Relaxed structures from a DFT study of CHCHCCHCHC adsorbed on W(110)

They can include metastable forms and reference structures, such as a clean host or a free molecule. Learned potentials proposed many of the starting structures, and made any amorphous part.

A slab (C6H4W64), relaxed in rev-vdW-DF2 with the first 32 atoms held:
74
Lattice="10.9878 0 0 -3.6626 10.3594 0 0 0 22.5" pbc="T T F"
W 0 0 6
W 2.747 0 6
W 5.494 0 6
W 8.241 0 6
W -0.916 2.59 6
W 1.831 2.59 6
W 4.578 2.59 6
W 7.325 2.59 6
W -1.831 5.18 6
W 0.916 5.18 6
W 3.663 5.18 6
W 6.41 5.18 6
W -2.747 7.769 6
W 0 7.769 6
W 2.747 7.769 6
W 5.494 7.769 6
W 0.916 1.295 8.243
W 3.663 1.295 8.243
W 6.41 1.295 8.243
W 9.156 1.295 8.243
W 0 3.885 8.243
W 2.747 3.885 8.243
W 5.494 3.885 8.243
W 8.241 3.885 8.243
W -0.916 6.475 8.243
W 1.831 6.475 8.243
W 4.578 6.475 8.243
W 7.325 6.475 8.243
W -1.831 9.064 8.243
W 0.916 9.064 8.243
W 3.663 9.064 8.243
W 6.41 9.064 8.243
W 0.018 0.03 10.463
W 8.254 0.004 10.504
W -0.912 2.604 10.484
W 1.84 2.586 10.493
W 4.598 2.571 10.502
W 7.346 2.602 10.469
W 3.651 5.147 10.452
W 0.905 5.166 10.494
W 6.4 5.184 10.508
W 9.143 5.191 10.5
W 2.722 7.727 10.456
W -0.008 7.751 10.471
W 5.489 7.768 10.49
W 8.223 7.786 10.514
W -0.896 10.347 10.503
W 1.846 10.337 10.501
W 0.949 1.3 12.643
W -0.006 3.878 12.647
W 2.773 3.889 12.645
W 8.233 3.889 12.645
W 1.831 6.484 12.629
W 3.664 8.943 12.648
W 3.648 1.328 12.699
W 6.423 1.304 12.713
W 9.159 1.285 12.699
W 5.508 3.881 12.658
W 4.592 6.443 12.732
W -0.914 6.497 12.65
W 7.346 6.473 12.703
W -1.82 9.082 12.666
W 0.941 9.072 12.743
W 6.485 9.152 12.771
C 5.221 7.857 14.041
C 5.044 0.276 14.228
C 3.84 10.308 14.247
C 5.264 10.231 14.707
H 4.232 0.825 14.793
C 6.341 0.526 14.855
C 5.774 8.863 14.888
H 9.336 0.614 15.414
H 6.408 1.171 15.742
H 6.494 8.656 15.686

A slab (C6H4W64), relaxed in rev-vdW-DF2 with the first 32 atoms held:
74
Lattice="10.9878 0 0 -3.6626 10.3594 0 0 0 22.5" pbc="T T F"
W 0 0 6
W 2.747 0 6
W 5.494 0 6
W 8.241 0 6
W -0.916 2.59 6
W 1.831 2.59 6
W 4.578 2.59 6
W 7.325 2.59 6
W -1.831 5.18 6
W 0.916 5.18 6
W 3.663 5.18 6
W 6.41 5.18 6
W -2.747 7.769 6
W 0 7.769 6
W 2.747 7.769 6
W 5.494 7.769 6
W 0.916 1.295 8.243
W 3.663 1.295 8.243
W 6.41 1.295 8.243
W 9.156 1.295 8.243
W 0 3.885 8.243
W 2.747 3.885 8.243
W 5.494 3.885 8.243
W 8.241 3.885 8.243
W -0.916 6.475 8.243
W 1.831 6.475 8.243
W 4.578 6.475 8.243
W 7.325 6.475 8.243
W -1.831 9.064 8.243
W 0.916 9.064 8.243
W 3.663 9.064 8.243
W 6.41 9.064 8.243
W 0.02 0.012 10.46
W 5.527 0 10.478
W 8.261 0 10.487
W 1.829 2.581 10.486
W 4.582 2.579 10.486
W 7.325 2.589 10.492
W 10.071 2.587 10.493
W 0.892 5.169 10.486
W 3.636 5.153 10.451
W 6.403 5.181 10.495
W 9.14 5.165 10.474
W -2.743 7.763 10.509
W 0.012 7.753 10.508
W 2.742 7.767 10.524
W 5.487 7.778 10.483
W -0.897 10.349 10.497
W 0.922 1.29 12.647
W 6.415 1.296 12.648
W 9.163 1.303 12.639
W 2.758 3.879 12.64
W 8.254 3.925 12.645
W 4.567 6.378 12.637
W 3.675 1.296 12.659
W 0.022 3.912 12.658
W 5.515 3.856 12.659
W -0.911 6.482 12.723
W 7.324 6.482 12.706
W -1.863 9.104 12.682
W 0.886 9.103 12.714
W 6.452 9.1 12.666
W 1.91 6.444 12.761
W 3.685 9.1 12.777
C 5.231 7.83 13.922
C -0.494 7.996 14.189
C 2.041 7.901 14.401
H -1.363 8.514 14.716
C 0.741 8.387 14.838
C 4.538 8.517 14.973
C 3.135 8.604 15.089
H 5.096 9.192 15.635
H 0.691 9.079 15.691
H 2.799 9.346 15.825

A slab (C6H4W64), relaxed in rev-vdW-DF2 with the first 32 atoms held:
74
Lattice="10.9878 0 0 -3.6626 10.3594 0 0 0 22.5" pbc="T T F"
W 0 0 6
W 2.747 0 6
W 5.494 0 6
W 8.241 0 6
W -0.916 2.59 6
W 1.831 2.59 6
W 4.578 2.59 6
W 7.325 2.59 6
W -1.831 5.18 6
W 0.916 5.18 6
W 3.663 5.18 6
W 6.41 5.18 6
W -2.747 7.769 6
W 0 7.769 6
W 2.747 7.769 6
W 5.494 7.769 6
W 0.916 1.295 8.243
W 3.663 1.295 8.243
W 6.41 1.295 8.243
W 9.156 1.295 8.243
W 0 3.885 8.243
W 2.747 3.885 8.243
W 5.494 3.885 8.243
W 8.241 3.885 8.243
W -0.916 6.475 8.243
W 1.831 6.475 8.243
W 4.578 6.475 8.243
W 7.325 6.475 8.243
W -1.831 9.064 8.243
W 0.916 9.064 8.243
W 3.663 9.064 8.243
W 6.41 9.064 8.243
W 5.47 7.749 10.45
W 0.002 0 10.489
W 2.745 0.014 10.499
W 5.495 0.021 10.478
W -0.9 2.584 10.51
W 1.849 2.613 10.476
W 4.587 2.598 10.485
W 7.341 2.585 10.498
W 0.896 5.195 10.506
W 3.655 5.181 10.493
W 6.4 5.17 10.495
W 9.145 5.178 10.477
W 8.212 7.744 10.464
W -0.014 7.781 10.513
W 2.736 7.772 10.495
W 4.588 10.352 10.498
W 6.412 1.293 12.643
W 2.723 3.91 12.637
W 5.471 3.865 12.644
W 8.26 3.9 12.644
W 4.565 6.496 12.642
W 7.306 6.467 12.626
W 3.627 1.208 12.729
W 9.133 1.315 12.697
W 0.008 3.901 12.67
W 1.842 6.497 12.702
W -1.921 9.037 12.653
W 1.028 9.1 12.713
W 3.685 9.074 12.657
W 6.392 9.067 12.725
W 0.922 1.403 12.774
W -0.919 6.521 12.751
C -3.414 10.057 14.043
C -0.53 9.869 14.103
C 0.487 7.44 14.186
C -0.63 8.411 14.497
C 2.417 0.64 14.76
C 0.971 0.553 14.917
H 0.967 7.045 15.099
H 2.937 1.278 15.49
H -1.137 8.257 15.462
H 0.494 1.125 15.722

A slab (C6H4W64), relaxed in rev-vdW-DF2 with the first 32 atoms held:
74
Lattice="10.9878 0 0 -3.6626 10.3594 0 0 0 22.5" pbc="T T F"
W 0 0 6
W 2.747 0 6
W 5.494 0 6
W 8.241 0 6
W -0.916 2.59 6
W 1.831 2.59 6
W 4.578 2.59 6
W 7.325 2.59 6
W -1.831 5.18 6
W 0.916 5.18 6
W 3.663 5.18 6
W 6.41 5.18 6
W -2.747 7.769 6
W 0 7.769 6
W 2.747 7.769 6
W 5.494 7.769 6
W 0.916 1.295 8.243
W 3.663 1.295 8.243
W 6.41 1.295 8.243
W 9.156 1.295 8.243
W 0 3.885 8.243
W 2.747 3.885 8.243
W 5.494 3.885 8.243
W 8.241 3.885 8.243
W -0.916 6.475 8.243
W 1.831 6.475 8.243
W 4.578 6.475 8.243
W 7.325 6.475 8.243
W -1.831 9.064 8.243
W 0.916 9.064 8.243
W 3.663 9.064 8.243
W 6.41 9.064 8.243
W 0.013 0 10.489
W 2.757 0.018 10.473
W 1.816 2.6 10.496
W 4.573 2.586 10.493
W 7.316 2.564 10.459
W 10.058 2.599 10.505
W 0.898 5.188 10.498
W 3.644 5.168 10.457
W 6.404 5.158 10.48
W 9.135 5.185 10.505
W -2.739 7.764 10.532
W 0.015 7.796 10.46
W 2.759 7.764 10.481
W 5.523 7.76 10.509
W 4.595 10.347 10.504
W 1.845 10.355 10.494
W 3.655 1.284 12.641
W 6.431 1.304 12.65
W 2.721 3.886 12.641
W 5.495 3.868 12.626
W 4.545 6.438 12.633
W 0.956 9.072 12.619
W 0.9 1.301 12.653
W 9.168 1.3 12.668
W 0.021 3.872 12.702
W 8.238 3.888 12.733
W -0.788 6.523 12.723
W 1.855 6.483 12.657
W -1.853 9.038 12.715
W 3.664 9.103 12.671
W 7.312 6.438 12.831
W 6.408 9.129 12.757
C 8.851 5.327 14.056
C 5.709 7.476 14.136
C 8.062 8.099 14.295
H 4.838 7.061 14.723
C -1.558 7.654 14.727
C -1.368 6.208 14.88
C 6.937 7.455 14.876
H -0.936 8.288 15.367
H -0.646 5.852 15.621
H 7.015 6.961 15.854

A slab (C6H4W64), relaxed in rev-vdW-DF2 with the first 32 atoms held:
74
Lattice="10.9878 0 0 -3.6626 10.3594 0 0 0 22.5" pbc="T T F"
W 0 0 6
W 2.747 0 6
W 5.494 0 6
W 8.241 0 6
W -0.916 2.59 6
W 1.831 2.59 6
W 4.578 2.59 6
W 7.325 2.59 6
W -1.831 5.18 6
W 0.916 5.18 6
W 3.663 5.18 6
W 6.41 5.18 6
W -2.747 7.769 6
W 0 7.769 6
W 2.747 7.769 6
W 5.494 7.769 6
W 0.916 1.295 8.243
W 3.663 1.295 8.243
W 6.41 1.295 8.243
W 9.156 1.295 8.243
W 0 3.885 8.243
W 2.747 3.885 8.243
W 5.494 3.885 8.243
W 8.241 3.885 8.243
W -0.916 6.475 8.243
W 1.831 6.475 8.243
W 4.578 6.475 8.243
W 7.325 6.475 8.243
W -1.831 9.064 8.243
W 0.916 9.064 8.243
W 3.663 9.064 8.243
W 6.41 9.064 8.243
W 7.296 2.577 10.45
W 0.003 0.003 10.476
W 2.756 0 10.488
W 5.507 0.008 10.47
W 1.818 2.599 10.491
W 4.567 2.593 10.487
W 10.053 2.582 10.478
W 0.898 5.196 10.525
W 3.662 5.181 10.489
W 6.415 5.175 10.496
W 9.161 5.159 10.49
W -2.726 7.753 10.515
W 0.016 7.777 10.495
W 2.76 7.787 10.477
W 5.508 7.769 10.489
W 4.585 10.358 10.49
W 3.65 1.307 12.646
W 6.403 1.29 12.623
W 9.152 1.29 12.629
W 3.652 9.058 12.645
W 0.909 1.289 12.654
W 2.775 3.861 12.675
W 5.484 3.89 12.668
W 8.207 3.884 12.675
W 1.919 6.486 12.709
W 4.61 6.476 12.66
W 7.292 6.503 12.685
W -1.894 9.117 12.672
W 0.916 9.076 12.703
W 6.415 9.06 12.662
W 0.063 3.842 12.755
W -0.906 6.51 12.815
C -1.525 4.724 14.037
C -0.476 8.33 14.211
C 0.779 6.23 14.438
H -1.287 8.933 14.732
C -0.528 4.21 14.935
C 0.763 4.825 14.903
C -0.213 7.115 14.936
H -0.71 3.31 15.53
H 1.585 4.428 15.506
H -0.813 6.86 15.82
